Relaxed surfaces of CaZn2Au4 (I4/mmm)

Miller indices refer to the conventional cell with roughly a = 6.9 Å, c = 5.3 Å. A slab's termination, or an adsorbate's site, needn't be the most stable one. Unless it was free, the lattice is the bulk crystal's, which may come from another functional.

A (110) slab (12 Au, 3 Ca and 6 Zn atoms), relaxed in r2SCAN with the first 7 atoms held:
21
Lattice="5.3047 0 0 2.6523 4.908 0 0 0 27.7758" pbc="T T F"
Ca 0 0 12.418
Au 2.652 1.968 12.418
Au 5.305 2.94 12.418
Au 2.652 0 14.386
Zn 1.326 2.454 14.872
Zn 3.979 2.454 14.872
Au 0 0 15.358
Ca 2.652 0 7.404
Au 5.305 2.012 7.539
Au 2.652 2.896 7.539
Au 0 0 9.46
Zn 1.326 2.454 10.032
Zn 3.979 2.454 10.032
Au 2.652 0 10.375
Au 5.305 1.903 17.344
Au 2.652 3.005 17.344
Ca 2.652 0 17.352
Au 0 0 19.575
Zn 1.326 2.454 19.656
Zn 3.979 2.454 19.656
Au 2.652 0 20.201

A (211) slab (16 Au, 4 Ca and 8 Zn atoms), relaxed in r2SCAN:
28
Lattice="5.5788 0 0 1.7958 8.5493 0 0 0 24.6621" pbc="T T F"
Zn 5.885 7.957 7.883
Au 1.673 3.45 7.962
Au 3.191 7.951 8.022
Au 5.266 1.637 8.303
Ca 4.322 4.889 8.27
Zn 2.801 1.377 9.05
Au 1.445 5.975 8.967
Au 4.796 7.323 10.291
Zn 1.597 3.301 10.568
Au 4.434 3.093 10.664
Ca 0.034 0.046 10.9
Au 2.977 5.465 11.264
Zn 5.846 5.265 11.634
Au 2.656 1.182 11.74
Au 5.979 2.639 12.922
Zn 4.585 7.105 13.029
Au 1.875 6.906 13.398
Ca 3.023 3.775 13.762
Au 4.202 0.728 13.998
Zn 1.46 0.52 14.095
Au 5.635 5.048 14.372
Zn 5.834 2.444 15.612
Au 3.408 6.396 15.696
Au 3.37 2.184 16.359
Ca 6.109 7.482 16.392
Au 1.661 4.419 16.64
Au 1.384 0.371 16.7
Zn 4.547 4.413 16.779

A (321) slab (24 Au, 6 Ca and 12 Zn atoms), relaxed in r2SCAN with the first 16 atoms held:
42
Lattice="5.5788 0 0 -0.7263 12.6573 0 0 0 25.9671" pbc="T T F"
Zn 4.585 7.404 11.129
Au 2.586 1.288 11.219
Au 1.796 7.216 11.577
Au 0.535 9.743 11.586
Au 0.47 3.013 11.944
Zn 3.324 9.555 12.034
Ca 3.057 4.302 12.486
Zn 2.063 11.706 12.939
Au 0.064 5.59 13.028
Au 4.318 1.388 13.396
Au 4.853 11.517 13.387
Zn 1.528 1.199 13.844
Au 3.527 7.315 13.754
Ca 0.535 8.603 14.296
Zn 0.267 3.35 14.748
Au 3.121 9.892 14.838
Zn 3.586 11.583 7.823
Au 0.775 11.436 7.923
Au 0.087 1.198 8.006
Zn 2.884 0.968 8.53
Au 4.742 6.956 8.635
Ca 1.843 8.445 8.825
Au 4.565 9.669 9.233
Zn 1.485 2.994 9.42
Au 4.286 3.024 9.598
Au 2.709 5.332 9.621
Au 2.36 11.302 10.218
Zn 0.194 5.154 10.288
Ca 0.049 0.007 10.658
Au 3.143 3.143 15.257
Au 1.744 5.623 15.25
Zn 4.505 5.51 15.414
Au 0.865 11.603 15.673
Ca 4.235 0.148 16.226
Au 1.251 1.563 16.549
Zn 3.315 7.628 16.566
Au 4.75 9.807 17.087
Au 0.759 7.481 17.181
Zn 1.923 9.791 17.179
Au 4.69 2.968 17.6
Ca 1.754 4.324 17.91
Au 4.441 5.676 18.002

A (111) slab (48 Au, 12 Ca and 24 Zn atoms), relaxed in r2SCAN:
84
Lattice="8.7359 0 0 -2.2936 16.2407 0 0 0 25.8277" pbc="T T F"
Ca 0.259 6.143 7.64
Au 3.018 7.962 8.018
Au 1.342 3.342 8.075
Au 6.826 8.222 8.094
Au 6.131 16.053 8.129
Zn 5.082 6.341 8.441
Zn 7.723 2.323 8.488
Zn 2.272 10.514 8.589
Zn -0.51 14.469 8.641
Au 2.19 0.831 8.822
Au 4.815 9.946 8.812
Ca 4.418 2.993 9.232
Au 2.759 5.464 9.215
Au 6.01 0.511 9.308
Au 7.001 4.739 9.347
Au 0.591 8.681 9.257
Ca -1.033 11.18 9.273
Au 5.905 13.516 9.336
Au 1.507 12.924 9.371
Zn 3.91 11.869 10.204
Zn 1.424 15.546 10.155
Zn 0.57 3.653 10.518
Zn 6.847 7.299 10.519
Au 3.712 14.413 10.743
Au 0.531 6.285 10.755
Ca 3.334 8.215 11.012
Ca 0.123 0.069 11.051
Au 4.904 5.625 11.113
Au 7.022 2.501 11.151
Au 1.587 10.654 11.203
Au -0.547 13.763 11.246
Au 2.539 2.085 11.398
Au 6.089 9.723 11.39
Zn 2.487 4.739 11.931
Zn -0.182 8.688 11.925
Zn 5.227 0.581 11.959
Zn 5.678 12.786 11.96
Au 4.8 3.264 12.592
Au -0.727 11.364 12.587
Au 3.93 10.901 12.747
Au 0.561 15.88 12.73
Ca 7.559 5.138 12.916
Ca 2.104 13.291 12.911
Au 0.367 2.548 13.098
Au 5.733 7.527 13.08
Au 1.655 7.064 13.241
Au 4.864 15.165 13.235
Zn 6.73 1.607 13.868
Zn 3.986 5.642 13.868
Zn 1.109 9.74 13.903
Zn -1.56 13.69 13.897
Au 0.682 0.103 14.43
Au 3.574 8.705 14.438
Au 1.474 4.666 14.582
Au -0.659 7.774 14.625
Au 4.759 12.803 14.714
Au 2.642 15.927 14.676
Ca 3.098 2.119 14.777
Ca 6.33 10.214 14.816
Au 5.951 4.016 15.085
Au 0.396 12.144 15.072
Zn 2.816 11.129 15.309
Zn 0.358 14.775 15.309
Zn 5.754 6.559 15.624
Zn 8.239 2.882 15.673
Au 5.947 1.677 16.52
Au 3.759 4.912 16.492
Au -0.58 5.505 16.457
Au 2.662 13.689 16.481
Ca 1.96 7.248 16.555
Au 0.337 9.747 16.571
Au -1.831 12.964 16.613
Ca 5.246 15.435 16.596
Au 1.031 1.356 17.006
Au 4.848 8.482 17.016
Zn 1.438 3.959 17.186
Zn 7.391 7.914 17.238
Zn 1.941 16.106 17.34
Zn 4.582 12.087 17.386
Au 3.533 2.376 17.698
Au 2.837 10.206 17.733
Au 6.646 10.466 17.81
Au -0.415 15.086 17.752
Ca 0.669 12.286 18.187
